Relaxed structures: amorphous SiO2/HfO2 with an oxide layer of 50% Al and 50% Ti

Each slab has the added oxide between SiO2 below and HfO2 above. Learned potentials melted, quenched and relaxed it. DFT then relaxed only its middle, for up to 12 steps.

A slab (Al4Hf24O110Si24Ti4), relaxed in r2SCAN:
166
Lattice="10.5 0 0 0 10.5 0 0 0 29" pbc="T T F"
O 7.592 0.254 5.467
O 5.003 0.852 5.457
O 8.409 8.034 5.472
O 2.281 0.068 5.743
O 10.147 10.115 5.693
O 7.334 5.437 5.844
O 4.732 4.597 5.907
O 6.743 2.852 6.013
Si 8.635 9.6 5.994
Si 6.46 1.243 6.127
O 3.147 2.494 6.21
O 2.041 4.934 6.181
Si 3.574 0.929 6.255
O 9.927 5.965 6.277
Si 8.407 6.592 6.303
Si 6.264 4.363 6.462
Si 3.355 4.049 6.595
Si 0.918 10.482 6.641
Si 0.693 5.272 7.048
O 0.814 1.424 7.364
O 8.428 9.501 7.604
O 3.861 0.274 7.731
O 6.341 0.931 7.72
O 0.218 3.897 7.713
O 7.872 6.981 7.795
O 0.94 9.397 7.845
O 5.873 8.886 7.911
O 6.105 4.55 8.094
O 3.555 4.084 8.221
O 1.153 6.205 8.276
Si 7.405 8.448 8.299
Si 5.293 10.36 8.372
Si 0.314 2.493 8.454
O 9.287 2.164 8.847
Si 4.897 4.13 9.135
Si 0.928 9.559 9.465
O 1.134 2.561 9.82
Si 1.296 6.661 9.841
O 7.617 0.403 9.935
O 7.553 8.256 9.889
O 10.182 10.456 9.891
Si 9.057 1.075 9.997
O 4.979 2.766 10.046
O 0.627 8.097 10.012
O 5.185 10.385 9.969
O 2.261 10.126 10.191
O 4.881 5.198 10.334
O 2.849 6.743 10.309
Si 6.389 0.24 10.988
O 0.434 5.833 10.958
Si 4.2 6.402 11.147
O 5.402 7.473 11.194
Si 6.892 8.057 11.339
O 9.226 1.832 11.425
Si 1.338 2.695 11.42
Si 4.237 2.631 11.509
O 2.798 3.411 11.474
Si 2.579 0.128 11.72
O 3.919 1.066 11.778
O 6.56 1.478 11.999
O 6.653 9.509 11.997
O 1.402 1.225 12.09
O 0.336 3.692 12.214
O 8.012 7.332 12.26
Si 0.367 5.285 12.462
O 3.831 6.155 12.7
O 2.728 9.412 12.722
Ti 8.217 1.402 12.828
O 4.896 3.302 12.833
O 9.435 5.559 13.391
O 9.081 10.409 13.368
O 1.454 5.821 13.509
O 8.089 2.897 13.845
Si 8.356 6.903 13.777
Si 2.961 6.044 14.065
Al 2.688 9.105 14.436
Al 9.306 3.986 14.486
O 7.01 6.373 14.45
Ti 4.47 3.116 14.566
O 0.246 3.209 14.773
O 9.108 7.956 14.786
O 0.993 9.609 14.792
O 3.464 4.777 14.939
Ti 9.776 9.761 14.934
O 2.978 2.068 15.031
O 2.974 7.396 15.002
O 5.69 1.599 15.095
O 3.963 9.838 15.378
O 5.865 3.977 15.495
Ti 7.193 2.375 15.561
O 8.51 0.948 15.673
Al 1.417 2.574 15.779
O 8.293 4.37 15.858
Al 6.612 5.522 15.888
Hf 3.453 0.712 16.757
O 1.466 1.21 16.932
O 4.981 6.024 16.972
O 9.963 9.563 17.012
O 1.743 3.644 17.127
O 2.31 6.188 17.314
O 7.462 6.254 17.303
O 4.284 2.596 17.395
O 10.002 6.148 17.418
Hf 3.494 7.727 17.36
O 2.524 9.452 17.448
O 7.514 9.48 17.429
O 7.194 2.476 17.464
O 9.76 2.602 17.574
Hf 3.545 4.479 17.552
Hf 8.767 0.791 17.694
Hf 8.9 7.866 17.721
Hf 8.95 4.428 17.848
O 4.986 0.455 18.364
O 5.061 7.924 18.66
Hf 0.988 2.523 18.768
Hf 1.086 9.729 18.826
Hf 5.788 2.381 18.852
Hf 0.994 6.137 18.889
Hf 6.177 6.096 18.89
Hf 6.266 9.539 18.935
O 5.119 4.351 18.975
O 10.253 0.719 19.099
O 10.375 8.004 19.069
O 10.454 4.372 19.204
O 7.418 0.834 19.344
O 2.489 4.449 19.335
O 7.633 4.554 19.329
O 2.43 7.766 19.276
O 2.325 0.91 19.358
O 7.61 7.783 19.358
O 1.194 2.616 20.97
O 6.443 2.619 20.98
O 1.192 6.12 20.974
O 6.439 6.122 20.986
O 1.19 9.611 20.97
O 6.437 9.615 20.982
O 3.723 2.615 21.171
O 8.97 2.617 21.175
O 3.722 6.115 21.168
O 8.968 6.117 21.174
O 3.719 9.613 21.176
O 8.966 9.612 21.178
Hf 2.61 0.864 21.453
Hf 7.858 0.865 21.464
Hf 2.608 4.364 21.452
Hf 7.856 4.365 21.467
Hf 2.605 7.863 21.455
Hf 7.852 7.865 21.469
Hf 5.193 2.614 22.564
Hf 10.448 2.613 22.558
Hf 5.187 6.114 22.567
Hf 10.443 6.114 22.56
Hf 5.191 9.613 22.567
Hf 10.446 9.611 22.559
O 1.241 0.861 22.923
O 6.488 0.866 22.935
O 1.241 4.36 22.927
O 6.487 4.362 22.942
O 1.241 7.867 22.933
O 6.487 7.869 22.947
O 4.046 0.866 22.987
O 9.301 0.865 22.987
O 4.044 4.367 22.984
O 9.3 4.367 22.989
O 4.044 7.861 22.987
O 9.299 7.862 22.991

A slab (Al4Hf24O110Si24Ti4), relaxed in r2SCAN:
166
Lattice="10.5 0 0 0 10.5 0 0 0 29" pbc="T T F"
O 1.678 7.81 5.278
O 2.26 10.498 5.511
O 1.025 2.388 5.721
O 9.948 6.637 5.743
O 1.518 5.007 5.776
O 4.038 8.484 5.93
O 7.526 5.428 6.049
Si 2.509 8.99 6.036
Si 1.042 6.544 6.06
Si 2.102 1.363 6.386
O 3.497 2.172 6.376
O 5.216 6.1 6.411
O 5.687 0.768 6.536
O 5.747 3.474 6.451
Si 0.705 3.779 6.496
O 9.637 4.157 6.469
Si 9.001 5.64 6.598
Si 6.244 4.941 6.897
Si 4.938 7.596 6.939
Si 4.978 2.168 6.99
O 6.199 8.6 7.211
O 2.074 9.091 7.589
O 1.365 6.654 7.659
Si 6.011 10.142 7.677
O 1.629 1.094 7.935
O 0.963 3.523 8.098
O 8.922 6.267 8.089
O 7.383 0.137 8.345
O 4.189 7.248 8.307
O 9.574 1.588 8.394
O 6.573 4.87 8.504
O 4.911 2.234 8.634
Si 1.471 7.997 8.584
Si 0.591 2.062 8.738
O 4.709 10.22 8.703
O 10.448 8.305 9.011
Si 8.236 1.189 9.213
O 7.43 2.596 9.312
Si 9.258 7.215 9.388
Si 4.681 1.019 9.678
Si 6.79 3.968 9.804
Si 3.897 7.11 9.877
O 2.426 7.833 9.909
O 7.912 7.951 10.037
O 0.82 1.61 10.308
O 3.671 5.582 10.399
O 3.341 1.116 10.54
O 9.924 6.221 10.528
O 9.88 3.459 10.577
O 8.794 0.909 10.724
O 5.947 0.983 10.716
O 7.771 4.88 10.677
O 5.225 7.7 10.656
O 5.55 3.844 10.83
Si 9.302 4.843 11.106
Si 10.001 1.935 11.204
Si 6.737 8.014 11.214
Si 4.281 4.564 11.516
O 3.413 3.282 12.003
Si 3.301 1.648 12.079
O 6.586 9.425 12.055
Si 6.018 0.444 12.254
O 7.223 6.91 12.315
O 9.331 4.73 12.735
O 4.505 0.757 12.786
O 9.922 2.032 12.788
O 2.022 7.207 12.798
O 4.471 5.478 12.863
O 2.074 1.377 13.038
O 6.859 1.303 13.381
Ti 8.327 6.243 13.563
O 9.873 7.171 13.584
Si 0.863 7.775 13.791
Ti 3.256 6.367 13.941
O 0.693 9.305 14.161
Hf 9.362 3.14 14.301
Al 2.115 1.197 14.73
O 7.986 4.667 14.75
Si 6.525 1.64 14.976
O 7.505 7.121 15.027
O 4.047 7.507 15.041
O 2.853 4.861 15.098
O 0.306 3.977 15.197
O 1.551 7.092 15.159
O 5.88 3.129 15.271
O 0.472 1.196 15.383
O 8.142 1.761 15.513
O 2.633 10.162 15.592
O 5.608 0.552 15.683
O 3.299 1.992 15.791
O 9.155 9.448 15.859
Ti 0.648 9.95 15.966
Hf 4.172 3.759 16.088
Al 8.628 7.853 16.156
Hf 1.059 5.417 16.289
Hf 6.992 5.557 16.336
Al 4.067 0.363 16.547
O 9.896 6.577 16.457
Ti 2.978 8.018 16.538
Al 8.767 0.482 16.678
O 5.155 5.391 16.887
O 4.191 9.134 17.308
O 2.644 6.359 17.38
O 1.392 8.846 17.355
O 7.733 7.149 17.541
O 7.439 0.291 17.724
O 10.266 0.268 17.65
O 7.852 4.577 17.81
O 3.732 3.649 18.079
O 0.308 4.681 18.061
O 3.939 0.869 18.314
Hf 9.324 6.176 18.453
Hf 3.816 5.646 19.032
O 10.172 7.718 19.172
Hf 0.342 9.534 19.229
O 4.167 7.502 19.319
Hf 4.032 9.412 19.422
Hf 7.447 0.725 19.549
O 6.044 2.319 19.544
O 8.864 2.445 19.508
Hf 3.78 2.38 19.574
Hf 7.275 3.875 19.617
O 1.801 2.243 19.652
Hf 0.242 3.397 19.657
O 5.593 4.995 19.975
O 2.177 9.972 20
O 2.26 4.975 20.056
O 9.119 4.978 20.095
O 5.726 10.223 20.086
O 9.174 10.302 20.082
O 0.406 3.683 21.712
O 3.903 3.681 21.709
O 7.406 3.682 21.71
O 0.405 8.937 21.696
O 3.905 8.932 21.697
O 7.402 8.934 21.698
O 0.405 0.963 21.894
O 3.904 0.958 21.892
O 7.404 0.958 21.896
O 0.405 6.208 21.892
O 3.905 6.205 21.903
O 7.406 6.206 21.902
Hf 2.154 5.091 22.192
Hf 5.655 5.092 22.194
Hf 9.155 5.091 22.194
Hf 2.154 10.343 22.18
Hf 5.653 10.342 22.178
Hf 9.155 10.345 22.179
Hf 0.405 2.424 23.292
Hf 3.905 2.424 23.288
Hf 7.405 2.424 23.29
Hf 0.405 7.679 23.279
Hf 3.905 7.68 23.285
Hf 7.406 7.681 23.284
O 9.151 8.97 23.648
O 2.154 1.275 23.71
O 5.653 1.275 23.708
O 9.155 1.275 23.712
O 2.156 3.717 23.665
O 5.653 3.717 23.663
O 9.154 3.717 23.666
O 2.15 6.53 23.714
O 5.655 6.53 23.717
O 9.158 6.531 23.714
O 2.154 8.97 23.65
O 5.653 8.971 23.651

A slab (Al4Hf24O110Si24Ti4), relaxed in r2SCAN:
166
Lattice="10.5 0 0 0 10.5 0 0 0 29" pbc="T T F"
O 0.426 2.668 5.295
O 3.056 2.138 5.418
O 5.72 2.302 5.361
O 8.345 2.953 5.448
O 6.562 4.777 5.926
Si 6.883 3.196 6.056
Si 4.426 1.811 6.209
Si 9.728 3.36 6.156
Si 1.737 2.535 6.251
O 10.031 4.957 6.281
O 4.343 6.039 6.25
O 3.531 8.483 6.329
O 1.696 6.511 6.429
O 4.562 0.267 6.585
Si 3.181 6.99 6.831
O 1.871 3.975 7.02
Si 5.746 5.693 6.975
Si 0.891 5.282 7.121
O 1.403 1.349 7.328
O 6.633 6.939 7.463
Si 4.098 9.515 7.452
O 4.299 2.592 7.632
O 6.863 2.815 7.651
O 9.836 2.84 7.71
O 9.449 0.381 8.185
Si 0.095 1.511 8.283
O 5.412 4.876 8.336
O 5.341 8.984 8.341
Si 5.512 3.273 8.451
O 3.284 7.019 8.465
O 7.892 8.933 8.513
O 2.936 9.624 8.603
O 0.522 5.616 8.66
Si 6.588 8.017 8.667
Si 8.51 10.22 9.345
Si 2.843 8.195 9.488
O 0.729 1.575 9.749
O 5.381 2.56 9.859
O 1.301 7.878 9.909
O 7.455 0.848 9.958
Si 0.609 6.408 10.089
O 6.418 7.378 10.109
O 3.86 7.862 10.717
O 9.386 9.788 10.652
Si 6.423 1.775 10.813
O 9.618 6.504 10.772
Si 5.218 7.033 11.139
Si 1.492 1.53 11.154
O 5.223 5.403 11.247
O 1.519 5.596 11.19
O 2.912 0.755 11.301
O 1.855 3.042 11.545
O 6.941 3.067 11.657
O 5.541 0.792 11.753
O 9.934 4.192 11.953
Si 1.081 4.322 12.111
Si 9.144 5.627 12.079
O 0.444 0.862 12.178
Si 6.256 4.495 12.163
Si 9.848 10.161 12.174
O 7.57 5.459 12.254
Si 4.083 0.617 12.416
O 5.645 7.662 12.552
O 0.114 8.891 12.888
O 8.629 0.07 13.11
O 3.932 9.662 13.09
O 5.447 4.209 13.494
O 9.697 6.293 13.478
O 3.932 1.72 13.659
O 1.307 4.365 13.707
Si 5.101 8.687 13.682
Ti 10.328 7.786 14.268
O 6.27 9.566 14.281
Al 4.935 3.04 14.627
Al 7.876 10.036 14.557
O 8.824 2.947 14.903
Ti 0.059 3.546 14.873
O 4.483 7.74 14.855
Ti 2.696 1.596 15.232
O 8.752 8.489 15.166
O 0.936 2.003 15.266
O 1.203 7.567 15.374
O 6.27 2.705 15.636
O 3.566 3.034 15.787
O 7.854 0.651 15.916
Si 7.776 2.294 15.973
O 3.16 0.098 16.091
O 6.908 6.199 16.196
O 10.499 4.604 16.267
O 3.566 5.835 16.335
Ti 5.146 6.937 16.331
Al 7.879 7.66 16.503
Al 2.359 7.207 16.639
O 6.37 8.465 17.055
O 8.069 2.902 17.547
O 3.881 8.025 17.534
O 1.68 6.093 17.905
O 8.831 8.3 17.919
O 1.521 8.631 17.94
O 1.46 0.684 18.013
Hf 3.236 10.054 18.013
O 5.156 0.356 18.074
O 5.15 3.417 18.121
O 1.776 3.5 18.098
O 5.26 5.909 18.091
O 8.735 0.435 18.233
Hf 3.488 4.667 18.166
Hf 0.13 4.793 18.241
O 8.727 5.578 18.167
Hf 6.892 4.699 18.297
Hf 6.944 10.017 18.27
Hf 10.436 9.967 18.51
Hf 5.072 1.984 19.535
Hf 8.621 2.03 19.535
Hf 1.639 2.089 19.544
Hf 5.075 7.358 19.536
O 3.328 0.926 19.632
Hf 8.735 7.118 19.598
Hf 1.744 7.36 19.582
O 3.413 6.125 19.734
O 6.875 1.012 19.796
O 10.272 3.452 19.799
O 0.045 6.185 19.812
O 6.901 6.24 19.787
O 6.761 8.789 19.865
O 10.416 0.929 19.955
O 3.422 3.433 20.018
O 7.077 3.554 19.959
O 3.425 8.737 19.965
O 10.405 8.686 20.036
O 5.151 2.345 21.649
O 1.649 7.596 21.642
O 5.15 7.597 21.643
O 8.654 7.591 21.644
O 1.649 2.344 21.652
O 8.659 2.342 21.653
O 1.647 4.87 21.844
O 5.148 4.869 21.846
O 8.651 4.869 21.845
O 1.649 10.123 21.836
O 5.153 10.123 21.838
O 8.652 10.119 21.834
Hf 3.397 3.755 22.135
Hf 6.899 3.757 22.136
Hf 10.399 3.752 22.139
Hf 3.399 9.008 22.122
Hf 6.901 9.006 22.126
Hf 10.4 9.002 22.122
Hf 1.649 1.087 23.232
Hf 5.152 1.091 23.231
Hf 8.652 1.085 23.232
Hf 1.648 6.344 23.228
Hf 5.147 6.345 23.229
Hf 8.65 6.342 23.231
O 3.401 2.382 23.606
O 6.899 2.383 23.606
O 10.4 2.379 23.614
O 3.396 7.636 23.595
O 6.896 7.637 23.601
O 10.399 7.634 23.6
O 3.397 5.195 23.659
O 6.899 5.197 23.658
O 10.397 5.193 23.662
O 3.399 10.441 23.651
O 6.904 10.441 23.654
O 10.398 10.436 23.652

A slab (Al4Hf24O110Si24Ti4), relaxed in r2SCAN:
166
Lattice="10.5 0 0 0 10.5 0 0 0 29" pbc="T T F"
O 8.34 2.939 5.332
O 9.342 5.638 5.571
O 2.795 9.296 5.762
O 4.373 0.968 5.92
O 0.444 3.66 5.93
O 0.24 7.899 5.895
Si 9.357 4.074 6.018
O 2.63 5.498 6.036
O 7.881 7.636 6.292
O 5.598 9.187 6.342
Si 9.432 7.019 6.439
O 2.979 3.093 6.537
O 5.832 3.13 6.46
Si 4.148 9.952 6.467
O 5.072 6.774 6.63
Si 1.552 8.604 6.635
Si 7.42 2.819 6.74
Si 1.805 4.212 6.662
Si 4.413 2.364 6.768
Si 6.339 7.835 6.906
Si 3.541 6.37 7.085
O 8.438 3.956 7.416
O 2.469 7.542 7.499
O 0.802 9.751 7.498
O 7.462 1.465 7.673
O 9.897 6.681 7.979
O 1.189 4.68 8.118
O 3.784 10.035 8.06
O 4.423 2.023 8.357
O 3.766 5.393 8.359
O 6.7 7.83 8.484
Si 0.62 0.262 8.738
O 9.77 1.144 8.724
O 1.883 1.278 8.738
Si 3.447 0.871 8.921
Si 0.252 5.694 8.979
Si 8.202 1.289 9.128
O 6.408 4.712 9.449
O 9.469 4.942 9.728
Si 4.828 5.219 9.704
O 8.014 2.673 9.89
O 1.13 6.661 9.922
O 7.783 0.049 10.024
Si 6.231 7.732 10.012
Si 7.954 4.279 10.09
O 4.988 6.747 10.209
O 0.703 10.039 10.178
O 3.683 0.642 10.5
O 5.721 9.14 10.601
O 7.593 7.308 10.78
O 4.096 4.46 10.98
Si 6.78 10.175 11.242
Si 0.783 7.2 11.383
O 9.949 8.29 11.431
O 7.84 4.445 11.663
Si 0.668 9.627 11.713
O 5.975 0.946 11.771
O 1.745 8.385 11.927
Si 4.345 0.883 11.975
Si 8.396 7.937 12.049
O 0.391 5.907 12.192
O 7.679 9.366 12.333
O 3.838 2.324 12.491
Si 3.711 3.918 12.496
O 0.593 0.252 12.812
O 2.171 4.255 12.949
O 4.008 10.22 13.019
Al 8.484 5.05 13.092
O 8.534 6.786 13.11
Si 0.9 5.099 13.5
O 4.633 4.471 13.761
O 10.003 4.256 13.887
O 3.877 7.272 13.89
O 9.749 8.938 13.979
O 7.282 4.835 14.322
Ti 3.687 8.993 14.398
O 5.99 1.752 14.556
O 1.18 6.158 14.635
Al 4.34 5.923 14.852
Hf 0.375 10.432 14.866
Ti 6.08 3.415 14.985
O 7.877 10.274 15.011
O 2.058 9.592 15.069
Si 8.683 8.863 15.196
O 7.653 7.73 15.507
Al 7.408 6.057 15.634
O 7.895 2.764 15.728
Ti 9.567 3.646 15.861
O 4.661 8.939 15.862
Ti 7.127 1.012 16.016
O 10.398 1.763 15.953
O 5.707 5.864 16.033
O 3.267 5.439 16.144
O 8.832 5.309 16.325
Al 1.599 5.842 16.277
O 9.822 9.226 16.331
O 5.365 3.263 16.638
O 0.646 4.398 16.716
O 5.744 0.524 17.062
O 8.308 0.622 17.645
O 1.133 6.974 17.591
Hf 4.668 5.18 17.804
O 9.153 3.441 17.925
Hf 4.697 9.094 17.884
O 3.47 0.251 17.984
O 3.427 3.536 18.036
O 0.741 10.463 18.033
Hf 10.06 1.58 18.085
O 4.006 7.148 18.069
Hf 4.71 1.911 18.191
O 8.99 7.127 18.205
Hf 9.927 5.46 18.256
Hf 10.211 8.63 18.294
O 6.318 4.659 18.716
O 6.3 9.178 18.929
O 6.339 1.881 19.362
O 1.092 2.037 19.375
Hf 2.178 0.062 19.525
Hf 7.524 0.074 19.499
Hf 7.699 3.53 19.524
O 1.138 5.312 19.478
Hf 2.468 7.065 19.456
Hf 2.246 3.646 19.625
O 1.189 8.64 19.692
O 3.625 8.943 19.843
O 9.069 9.326 19.798
O 8.932 1.779 19.922
O 3.685 5.329 19.888
O 3.604 1.831 19.988
O 8.97 5.04 19.961
O 2.502 0.096 21.608
O 7.753 0.096 21.598
O 2.502 3.595 21.607
O 7.753 3.595 21.597
O 2.503 7.094 21.609
O 7.754 7.094 21.597
O 5.028 0.09 21.803
O 10.279 0.09 21.799
O 5.028 3.59 21.803
O 10.28 3.592 21.798
O 5.028 7.089 21.801
O 10.281 7.092 21.796
Hf 3.915 1.841 22.095
Hf 9.167 1.841 22.083
Hf 3.915 5.34 22.094
Hf 9.167 5.341 22.082
Hf 3.916 8.84 22.093
Hf 9.167 8.84 22.082
Hf 1.25 0.089 23.19
Hf 6.504 0.089 23.185
Hf 1.25 3.59 23.19
Hf 6.504 3.589 23.184
Hf 1.249 7.09 23.19
Hf 6.503 7.089 23.184
O 0.103 1.84 23.61
O 2.544 1.844 23.567
O 5.357 1.839 23.616
O 7.797 1.843 23.555
O 0.103 5.342 23.612
O 2.544 5.341 23.566
O 5.357 5.34 23.615
O 7.796 5.342 23.553
O 0.102 8.839 23.612
O 2.545 8.843 23.564
O 5.356 8.839 23.615
O 7.796 8.842 23.552

A slab (Al4Hf24O110Si24Ti4), relaxed in r2SCAN:
166
Lattice="10.5 0 0 0 10.5 0 0 0 29" pbc="T T F"
O 6.88 1.986 5.44
O 9.453 3.037 5.429
O 0.9 5.006 5.533
O 8.8 5.603 5.654
O 7.811 8.13 5.675
O 8.746 0.333 5.813
O 3.539 5.602 5.831
O 6.226 5.941 5.933
Si 8.409 1.913 6.016
Si 9.922 4.499 6.05
O 1.839 7.519 6.044
O 4.389 0.881 6.092
O 4.967 3.49 6.139
Si 2.026 5.938 6.297
Si 7.684 6.596 6.276
O 2.057 10.131 6.344
Si 5.539 1.998 6.363
Si 4.941 5.082 6.449
O 10.185 8.838 6.362
Si 8.664 9.329 6.423
Si 1.22 8.806 6.786
Si 3.386 0.126 7.134
O 8.416 2.32 7.587
O 10.035 4.465 7.678
O 3.985 9.291 7.819
O 5.978 1.661 7.908
O 1.813 5.718 7.898
O 7.998 6.759 7.891
O 8.048 9.364 7.943
O 4.933 5.23 8.053
O 3.024 1.074 8.377
O 1.264 8.725 8.408
O 1.68 3.224 8.476
Si 0.859 4.606 8.592
O 5.887 7.891 8.602
Si 7.259 2.281 8.702
Si 7.469 8.053 8.743
Si 4.512 8.521 9.121
Si 2.881 2.426 9.195
O 6.806 3.736 9.241
Si 5.34 4.396 9.349
O 4.226 3.233 9.396
O 7.902 1.447 9.926
Si 0.738 9.18 9.868
O 10.007 10.244 9.854
O 0.262 4.929 10.022
O 3.798 7.435 10.087
O 4.551 9.858 10.174
O 7.758 7.919 10.322
O 5.237 5.317 10.647
O 0.314 7.821 10.62
O 2.8 1.733 10.715
O 1.975 9.813 10.693
Si 8.952 0.579 10.822
O 2.588 5.361 10.941
Si 3.345 0.088 10.968
Si 3.955 6.189 11.157
Si 1.101 4.883 11.401
O 8.004 10.067 11.661
O 9.791 1.362 11.925
Si 7.846 8.489 11.85
O 1.171 3.418 11.95
Si 0.109 7.425 12.178
Al 2.547 2.52 12.421
O 0.365 5.862 12.43
O 3.72 0.445 12.475
O 9.092 7.779 12.581
O 4.205 6.383 12.735
O 6.599 8.238 12.852
O 1.196 8.217 13.058
O 3.584 3.639 13.3
Al 10.402 1.093 13.506
O 1.707 1.519 13.637
Ti 4.282 5.066 14.141
O 10.37 10.059 14.275
Si 6.171 8.349 14.411
Hf 3.477 0.368 14.469
Si 0.794 8.796 14.539
O 4.742 9.17 14.533
O 5.046 1.387 14.846
O 9.983 2.101 14.889
O 5.627 6.911 15.031
O 5.605 4.31 15.113
O 2.289 9.198 15.153
Ti 1.197 2.572 15.439
O 0.1 7.65 15.381
O 7.228 8.909 15.478
O 3.336 5.955 15.559
O 1.559 4.25 15.704
O 8.301 5.796 15.792
Hf 3.779 7.9 15.921
O 2.563 1.408 15.992
O 7.716 2.312 16.04
Ti 6.636 5.595 16.276
Hf 5.799 2.199 16.422
Al 9.561 6.822 16.45
Ti 9.149 1.663 16.8
O 0.527 2.235 17.18
O 8.658 0.054 17.343
Hf 2.164 5.469 17.255
O 4.183 2.816 17.448
O 2.364 7.56 17.392
O 4.926 8.518 17.38
O 6.432 4.099 17.538
O 0.155 5.858 17.497
Hf 7.218 9.119 17.485
O 5.888 0.453 17.616
O 6.584 6.808 17.644
O 8.955 7.844 17.812
Hf 2.38 1.757 18.091
O 2.853 10.314 18.176
O 9.001 2.797 18.413
O 2.154 3.827 18.445
O 3.928 5.637 18.488
Al 2.319 8.73 18.707
Hf 0.198 3.701 19.223
Hf 7.542 3.894 19.195
Hf 5.16 7.134 19.154
Hf 4.706 10.428 19.235
Hf 4.521 3.69 19.253
Hf 10.101 6.943 19.314
O 6.37 8.957 19.536
O 3.762 1.774 19.631
O 8.987 5.222 19.572
O 0.875 8.552 19.611
O 1.019 1.971 19.729
O 6.281 2.401 19.677
O 3.769 8.595 19.686
O 6.085 5.3 19.815
O 1.05 5.557 19.786
O 5.005 0.162 21.378
O 10.254 0.16 21.375
O 5.004 3.66 21.379
O 10.253 3.655 21.37
O 5.004 7.16 21.378
O 10.252 7.158 21.371
O 2.285 0.158 21.569
O 7.534 0.164 21.573
O 2.284 3.661 21.566
O 7.533 3.662 21.572
O 2.283 7.159 21.57
O 7.533 7.163 21.578
Hf 1.169 1.909 21.852
Hf 6.419 1.912 21.862
Hf 1.171 5.408 21.852
Hf 6.421 5.412 21.863
Hf 1.171 8.909 21.854
Hf 6.422 8.913 21.861
Hf 3.757 0.159 22.961
Hf 9.008 0.162 22.961
Hf 3.755 3.659 22.961
Hf 9.009 3.659 22.959
Hf 3.757 7.158 22.962
Hf 9.011 7.16 22.962
O 5.054 1.909 23.338
O 10.307 1.91 23.331
O 5.055 5.411 23.337
O 10.307 5.407 23.327
O 5.055 8.909 23.334
O 10.307 8.905 23.33
O 2.612 1.912 23.377
O 7.863 1.913 23.386
O 2.612 5.409 23.383
O 7.865 5.41 23.388
O 2.613 8.91 23.384
O 7.865 8.916 23.388
